Relaxed structures: Al0.9375Ga0.0625N/Al0.8125Ga0.1875N on AlN(10−10)

Each layer is strained to the substrate's lattice, and an alloy is one quasirandom cell.

A superlattice of the two layers (Al56Ga8N64), relaxed in r2SCAN:
128
Lattice="9.94 0 0 0 6.204 0 0 0 21.6143" pbc="T T T"
Al 3.71 1.548 0.892
N 5.599 1.547 0.892
Al 8.679 1.542 0.893
N 0.64 1.553 0.9
Al 3.723 4.656 0.902
N 5.611 4.657 0.897
Al 8.668 4.661 0.9
N 0.619 4.651 0.952
N 8.07 3.098 1.748
Al 1.223 0.005 1.81
N 3.118 0 1.796
Al 6.194 0.003 1.797
N 8.091 0.003 1.808
Al 1.238 3.097 1.802
N 3.13 3.102 1.79
Al 6.183 3.099 1.79
N 0.637 0.003 3.601
Al 3.71 0 3.59
N 5.599 0.001 3.588
Al 8.679 0.001 3.596
N 0.697 3.099 3.599
Al 3.708 3.102 3.591
N 5.606 3.101 3.589
Ga 8.684 3.101 3.587
Al 1.236 1.546 4.501
N 3.129 1.549 4.494
Al 6.182 1.549 4.493
N 8.071 1.518 4.514
Al 1.235 4.658 4.496
N 3.128 4.655 4.493
Al 6.182 4.656 4.492
N 8.072 4.686 4.512
N 0.636 1.551 6.287
Al 3.711 1.553 6.288
N 5.601 1.554 6.288
Al 8.678 1.552 6.288
N 0.636 4.653 6.285
Al 3.71 4.651 6.288
N 5.601 4.65 6.287
Al 8.678 4.652 6.287
N 8.071 0 7.148
Al 1.235 0 7.174
N 3.129 0 7.184
Al 6.181 0 7.184
Al 1.223 3.102 7.185
N 3.117 3.102 7.188
Al 6.192 3.102 7.187
N 8.093 3.102 7.186
N 0.696 0.001 8.969
Al 3.707 0.001 8.983
N 5.604 0.001 8.982
Ga 8.684 0 8.986
N 0.637 3.102 8.978
Al 3.709 3.102 8.981
N 5.598 3.102 8.977
Al 8.679 3.102 8.978
Al 1.235 1.554 9.875
N 3.128 1.554 9.889
Al 6.182 1.555 9.884
N 8.069 1.591 9.901
Al 6.181 4.649 9.883
N 8.068 4.614 9.9
Al 1.236 4.651 9.871
N 3.128 4.65 9.887
N 0.617 4.691 11.641
N 0.619 1.515 11.651
Al 3.721 1.549 11.682
N 5.608 1.552 11.681
Al 8.668 1.558 11.681
Al 8.668 4.648 11.678
Al 3.721 4.656 11.679
N 5.607 4.652 11.679
N 8.067 0 12.537
N 3.131 0 12.583
Al 6.184 -0.001 12.58
Ga 1.228 3.107 12.573
N 3.179 3.103 12.591
Al 6.192 3.103 12.585
N 8.09 3.103 12.593
Al 1.237 6.201 12.563
N 0.601 3.139 14.398
Al 3.735 3.108 14.39
N 5.617 3.105 14.384
Al 8.656 3.105 14.392
N 0.682 6.168 14.354
Al 3.72 6.197 14.382
N 5.612 6.2 14.381
Ga 8.674 6.2 14.38
Ga 1.245 1.556 15.291
N 3.193 1.553 15.297
Al 6.183 1.551 15.292
N 8.069 1.58 15.312
Al 1.238 4.649 15.295
N 8.065 4.623 15.318
N 3.132 4.65 15.297
Al 6.186 4.653 15.296
N 0.602 1.584 17.112
Al 3.735 1.554 17.1
N 5.618 1.55 17.096
Al 8.657 1.552 17.097
N 0.624 4.619 17.073
Al 3.722 4.649 17.093
N 5.607 4.653 17.093
Al 8.67 4.651 17.095
Ga 1.232 -0.001 18.009
N 3.181 0 18.005
Al 1.238 3.103 17.996
N 3.132 3.101 17.999
Al 6.186 3.104 17.998
N 8.065 3.105 17.967
Al 6.194 6.201 17.999
N 8.091 6.2 18.002
N 0.601 0.033 19.836
Al 3.736 0.005 19.804
N 5.619 0.002 19.798
Al 8.657 0.001 19.803
N 0.682 3.069 19.785
Al 3.72 3.096 19.799
N 5.613 3.099 19.8
Ga 8.674 3.099 19.805
Al 1.239 1.549 20.724
N 3.131 1.547 20.708
Al 6.185 1.549 20.711
N 8.067 1.514 20.735
Ga 1.245 4.655 20.73
N 3.193 4.656 20.711
Al 6.183 4.654 20.71
N 8.072 4.688 20.734
